Relaxed structures: Pm-3m SrZrO3(100) on I4mm BaSrTi2O6(110) [perovskite (100)]

2 cells of SrZrO3(100) on 1 of BaSrTi2O6(110), with [01-1] along [1-11]; the film is strained by −4.2% and −4.7% in the plane and +2.5% along its normal. The learned potential PET-MAD placed the film on the substrate, for up to three pairs of terminations. DFT then relaxed up to 6 Å on each side of the interface, with the rest of the substrate held and the rest of the film rigid, and the same atoms of each slab alone.

The interface (5 Ba, 60 O, 15 Sr, 10 Ti and 10 Zr atoms), relaxed in r2SCAN+rVV10:
100
Lattice="5.5915 0 0 -0.0288 5.5914 0 0 0 53.76" pbc="T T F"
O 2.719 0.034 7.314
Ba 2.768 2.816 7.303
O 5.54 2.867 7.314
Sr 0 0.008 7.589
Ti 2.793 0.007 9.211
O 4.146 1.434 9.222
O 1.347 1.451 9.239
Ti -0.013 2.805 9.211
O 4.117 4.235 9.236
O 1.335 4.23 9.255
O 2.752 0.059 11.241
O 5.513 2.838 11.241
Ba 5.572 0.024 11.268
Sr 2.778 2.807 11.264
O 1.331 1.457 13.197
O 4.134 1.45 13.192
Ti -0.013 2.795 13.197
O 1.324 4.246 13.202
O 4.112 4.253 13.197
Ti 2.768 5.59 13.197
O 2.739 0.049 15.169
Sr 5.584 0.007 15.169
Ba 2.758 2.819 15.169
O 5.528 2.852 15.169
O 1.331 1.457 17.141
O 4.134 1.45 17.146
Ti -0.013 2.795 17.141
O 1.324 4.246 17.136
O 4.112 4.253 17.141
Ti 2.768 5.59 17.141
Ba 5.568 0.024 19.113
O 2.747 0.056 19.113
Sr 2.774 2.803 19.113
O 5.521 2.845 19.113
Ti 2.83 0.017 21.082
O 4.117 1.437 21.08
O 1.317 1.452 21.085
Ti 0.021 2.815 21.083
O 1.308 4.231 21.084
O 4.097 4.246 21.078
Sr 0.018 0.028 23.048
O 2.718 0.037 23.047
Ba 2.771 2.828 23.045
O 5.519 2.847 23.047
Ti 2.834 0.028 25.024
O 4.152 1.399 25.021
O 1.327 1.455 25.029
Ti 0.02 2.823 25.024
O 4.095 4.236 25.043
O 1.278 4.257 25.035
Sr 5.582 0.035 26.898
Sr 2.772 2.833 26.912
O 2.726 0.057 26.955
O 5.503 2.821 26.956
Zr 2.752 0.04 29.072
O 0.954 1.044 29.087
O 3.741 1.834 29.087
Zr 5.534 2.833 29.073
O 1.73 3.835 29.053
O 4.516 4.624 29.063
O 2.748 0.024 31.169
Sr 5.543 0.038 31.211
Sr 2.731 2.842 31.207
O 5.535 2.847 31.169
Zr 2.748 0.039 33.296
O 1.343 1.437 33.296
O 4.138 1.437 33.296
Zr 5.529 2.835 33.296
O 1.328 4.233 33.296
O 4.124 4.233 33.296
O 2.748 0.039 35.418
Sr 5.543 0.039 35.418
Sr 2.733 2.835 35.418
O 5.529 2.835 35.418
Zr 2.748 0.039 37.539
O 1.343 1.437 37.539
O 4.138 1.437 37.539
Zr 5.529 2.835 37.539
O 1.328 4.233 37.539
O 4.124 4.233 37.539
O 2.748 0.039 39.661
Sr 5.543 0.039 39.661
Sr 2.733 2.835 39.661
O 5.529 2.835 39.661
O 1.339 1.429 41.517
O 4.121 4.224 41.517
Zr 2.746 0.037 41.796
Zr 5.527 2.833 41.796
O 4.154 1.417 42.078
O 1.343 4.212 42.078
O 2.74 0.041 43.936
O 5.522 2.837 43.936
Sr 5.542 0.044 43.954
Sr 2.732 2.84 43.954
O 1.339 1.444 45.637
O 4.12 4.239 45.637
Zr 2.741 0.043 46.006
Zr 5.522 2.839 46.006
O 4.132 1.442 46.467
O 1.322 4.238 46.467

The strained slab of Pm-3m SrZrO3(100) alone (30 O, 10 Sr and 10 Zr atoms), relaxed in r2SCAN+rVV10:
50
Lattice="5.5915 0 0 -0.0288 5.5914 0 0 0 33.6" pbc="T T F"
O 2.851 0.083 7.045
O 5.417 2.863 7.045
Sr 2.782 2.781 7.164
Sr 5.466 5.585 7.16
Zr 2.747 0.033 9.127
O 0.942 1.034 9.118
Zr 5.526 2.829 9.127
O 1.732 3.826 9.115
O 3.726 1.841 9.224
O 4.523 4.633 9.213
O 2.705 0.024 11.257
Sr 5.55 0.051 11.322
Sr 2.72 2.849 11.321
O 5.568 2.826 11.257
Zr 2.745 0.04 13.385
O 1.339 1.438 13.385
O 4.135 1.438 13.385
Zr 5.526 2.836 13.385
O 1.325 4.234 13.385
O 4.121 4.234 13.385
O 2.745 0.04 15.506
Sr 5.54 0.04 15.506
Sr 2.73 2.836 15.506
O 5.526 2.836 15.506
Zr 2.745 0.04 17.628
O 1.339 1.438 17.628
O 4.135 1.438 17.628
Zr 5.526 2.836 17.628
O 1.325 4.234 17.628
O 4.121 4.234 17.628
O 2.745 0.04 19.75
Sr 5.54 0.04 19.75
Sr 2.73 2.836 19.75
O 5.526 2.836 19.75
O 1.336 1.429 21.606
O 4.118 4.225 21.606
Zr 2.743 0.038 21.885
Zr 5.524 2.834 21.885
O 4.151 1.417 22.167
O 1.341 4.213 22.167
O 2.737 0.042 24.024
Sr 5.54 0.045 24.042
Sr 2.729 2.84 24.042
O 5.519 2.837 24.024
O 1.336 1.444 25.726
O 4.117 4.24 25.726
Zr 2.738 0.044 26.095
Zr 5.519 2.839 26.095
O 4.129 1.443 26.556
O 1.319 4.238 26.556

The interface (5 Ba, 60 O, 15 Sr, 10 Ti and 10 Zr atoms), relaxed in r2SCAN+rVV10:
100
Lattice="5.5915 0 0 -0.0288 5.5914 0 0 0 53.76" pbc="T T F"
O 4.052 1.434 7.407
O 1.283 1.476 7.413
O 1.266 4.208 7.401
O 4.03 4.243 7.418
Ti 2.86 0.031 7.519
Ti 0.058 2.826 7.517
Sr 2.801 2.83 9.24
Ba 5.584 0.033 9.321
O 2.731 0.041 9.378
O 5.5 2.837 9.376
O 4.103 1.434 11.343
O 4.088 4.255 11.349
Ti 2.847 0.021 11.37
O 1.295 1.446 11.361
Ti 0.035 2.815 11.37
O 1.291 4.231 11.358
O 2.739 0.049 13.315
Sr 5.584 0.007 13.315
Ba 2.758 2.819 13.315
O 5.528 2.852 13.315
O 1.331 1.457 15.287
O 4.134 1.45 15.292
Ti -0.013 2.795 15.287
O 1.324 4.246 15.282
O 4.112 4.253 15.287
Ti 2.768 5.59 15.287
Ba 5.568 0.024 17.259
O 2.747 0.056 17.259
Sr 2.774 2.803 17.259
O 5.521 2.845 17.259
O 1.331 1.457 19.231
O 4.134 1.45 19.226
Ti -0.013 2.795 19.231
O 1.324 4.246 19.236
O 4.112 4.253 19.231
Ti 2.768 5.59 19.231
O 2.749 0.051 21.196
Ba 2.752 2.813 21.19
O 5.53 2.862 21.196
Sr 5.544 5.587 21.189
O 1.314 1.441 23.154
O 4.13 1.484 23.179
Ti 5.547 2.758 23.173
O 1.361 4.24 23.171
O 4.14 4.283 23.165
Ti 2.738 5.557 23.174
Ba 5.551 0.019 25.127
O 2.75 0.068 25.137
Sr 2.743 2.802 25.067
O 5.549 2.839 25.137
O 1.719 1.805 27.23
O 3.763 3.86 27.195
Zr 2.756 0.035 27.297
Zr 5.537 2.832 27.297
O 4.504 1.079 27.399
O 0.98 4.586 27.408
O 2.769 0.028 29.411
Sr 5.549 0.039 29.44
Sr 2.744 2.838 29.379
O 5.524 2.84 29.411
Zr 2.757 0.038 31.536
O 0.97 1.053 31.542
O 3.753 1.828 31.524
Zr 5.536 2.835 31.535
O 1.729 3.841 31.522
O 4.516 4.618 31.554
O 2.756 0.039 33.642
Sr 5.552 0.039 33.642
Sr 2.742 2.834 33.642
O 5.537 2.834 33.642
Zr 2.756 0.039 35.764
O 1.351 1.437 35.764
O 4.147 1.437 35.764
Zr 5.537 2.834 35.764
O 1.337 4.232 35.764
O 4.132 4.232 35.764
O 2.756 0.039 37.885
Sr 5.552 0.039 37.885
Sr 2.742 2.834 37.885
O 5.537 2.834 37.885
Zr 2.756 0.039 40.007
O 1.351 1.437 40.007
O 4.147 1.437 40.007
Zr 5.537 2.834 40.007
O 1.337 4.232 40.007
O 4.132 4.232 40.007
O 2.757 0.036 42.113
Sr 5.553 0.041 42.079
Sr 2.742 2.837 42.079
O 5.538 2.832 42.113
O 1.317 1.409 44.23
O 4.124 1.446 44.2
O 1.313 4.242 44.2
O 4.098 4.205 44.23
Zr 2.752 0.037 44.273
Zr 5.533 2.833 44.273
Sr 5.552 0.046 46.13
Sr 2.742 2.842 46.13
O 2.75 0.03 46.359
O 5.531 2.825 46.359

The strained slab of Pm-3m SrZrO3(100) alone (30 O, 10 Sr and 10 Zr atoms), relaxed in r2SCAN+rVV10:
50
Lattice="5.5915 0 0 -0.0288 5.5914 0 0 0 33.6" pbc="T T F"
O 4.31 1.276 7.018
O 1.176 4.394 7
Zr 2.755 0.038 7.422
Zr 5.54 2.836 7.422
O 1.497 1.583 7.74
O 3.99 4.089 7.743
Sr 5.551 0.041 9.39
O 2.748 0.034 9.49
Sr 2.742 2.835 9.517
O 5.544 2.84 9.49
Zr 2.755 0.038 11.609
O 0.963 1.047 11.591
O 3.756 1.825 11.618
Zr 5.538 2.835 11.609
O 1.73 3.841 11.626
O 4.52 4.622 11.589
O 2.756 0.039 13.711
Sr 5.552 0.039 13.711
Sr 2.742 2.834 13.711
O 5.537 2.834 13.711
Zr 2.756 0.039 15.833
O 1.351 1.436 15.833
O 4.147 1.436 15.833
Zr 5.537 2.834 15.833
O 1.337 4.232 15.833
O 4.132 4.232 15.833
O 2.756 0.039 17.955
Sr 5.552 0.039 17.955
Sr 2.742 2.834 17.955
O 5.537 2.834 17.955
Zr 2.756 0.039 20.076
O 1.351 1.436 20.076
O 4.147 1.436 20.076
Zr 5.537 2.834 20.076
O 1.337 4.232 20.076
O 4.132 4.232 20.076
Sr 5.553 0.041 22.148
Sr 2.742 2.837 22.148
O 2.757 0.036 22.183
O 5.538 2.831 22.183
Zr 2.752 0.037 24.343
O 1.317 1.409 24.299
O 4.124 1.446 24.269
Zr 5.533 2.833 24.343
O 1.313 4.242 24.269
O 4.098 4.205 24.299
Sr 5.552 0.046 26.2
Sr 2.742 2.841 26.2
O 2.75 0.03 26.429
O 5.531 2.825 26.429

The interface (5 Ba, 60 O, 15 Sr, 10 Ti and 10 Zr atoms), relaxed in r2SCAN+rVV10:
100
Lattice="5.5915 0 0 -0.0288 5.5914 0 0 0 53.76" pbc="T T F"
O 2.719 0.034 7.302
Ba 2.768 2.816 7.292
O 5.54 2.867 7.302
Sr 0 0.008 7.577
Ti 2.793 0.007 9.2
O 4.146 1.434 9.211
O 1.347 1.451 9.227
Ti -0.013 2.805 9.199
O 1.335 4.23 9.243
O 4.117 4.235 9.224
O 2.752 0.059 11.23
O 5.513 2.838 11.23
Ba 5.572 0.024 11.257
Sr 2.778 2.807 11.252
O 1.331 1.457 13.186
O 4.134 1.45 13.181
Ti -0.013 2.795 13.186
O 1.324 4.246 13.191
O 4.112 4.253 13.186
Ti 2.768 5.59 13.186
O 2.739 0.049 15.158
Sr 5.584 0.007 15.158
Ba 2.758 2.819 15.158
O 5.528 2.852 15.158
O 1.331 1.457 17.129
O 4.134 1.45 17.134
Ti -0.013 2.795 17.129
O 1.324 4.246 17.124
O 4.112 4.253 17.129
Ti 2.768 5.59 17.129
Ba 5.568 0.024 19.101
O 2.747 0.056 19.101
Sr 2.774 2.803 19.101
O 5.521 2.845 19.101
Ti 2.832 0.003 21.065
O 4.125 1.435 21.079
O 1.325 1.47 21.053
Ti 0.022 2.799 21.064
O 1.3 4.244 21.086
O 4.083 4.243 21.056
O 2.701 0.059 23.034
O 5.517 2.863 23.035
Ba 2.772 2.808 23.067
Sr 0.006 5.573 23.061
O 4.148 4.357 24.835
O 1.227 1.425 24.872
Ti 0.042 2.725 24.968
Ti 2.845 5.533 24.967
O 4.057 1.52 25.173
O 1.33 4.238 25.163
O 2.704 0.091 26.967
O 5.412 2.956 26.953
Zr 3.968 1.609 27.396
Zr 1.16 4.404 27.384
O 5.44 0.24 27.8
O 2.566 2.975 27.829
O 3.969 1.556 29.544
O 1.126 4.361 29.54
Sr 3.957 4.418 29.55
Sr 1.176 1.618 29.555
O 2.178 0.577 31.634
O 0.154 2.591 31.649
Zr 3.963 1.589 31.657
O 2.942 3.372 31.663
Zr 1.149 4.385 31.654
O 4.948 5.389 31.689
Sr 1.163 1.584 33.766
O 3.959 1.584 33.766
O 1.149 4.38 33.766
Sr 3.944 4.38 33.766
O 2.568 0.186 35.888
O 5.364 0.186 35.888
Zr 3.959 1.584 35.888
O 2.554 2.982 35.888
O 5.349 2.982 35.888
Zr 1.149 4.38 35.888
Sr 1.163 1.584 38.01
O 3.959 1.584 38.01
O 1.149 4.38 38.01
Sr 3.944 4.38 38.01
O 2.568 0.186 40.131
O 5.364 0.186 40.131
Zr 3.959 1.584 40.131
O 2.554 2.982 40.131
O 5.349 2.982 40.131
Zr 1.149 4.38 40.131
Sr 1.164 1.587 42.203
O 3.96 1.581 42.237
O 1.149 4.377 42.237
Sr 3.945 4.382 42.203
O 2.545 0.196 44.324
O 5.326 2.992 44.324
O 5.33 0.159 44.354
Zr 3.954 1.583 44.398
O 2.52 2.955 44.354
Zr 1.144 4.378 44.398
Sr 1.163 1.591 46.255
Sr 3.944 4.387 46.255
O 3.952 1.575 46.484
O 1.142 4.371 46.484
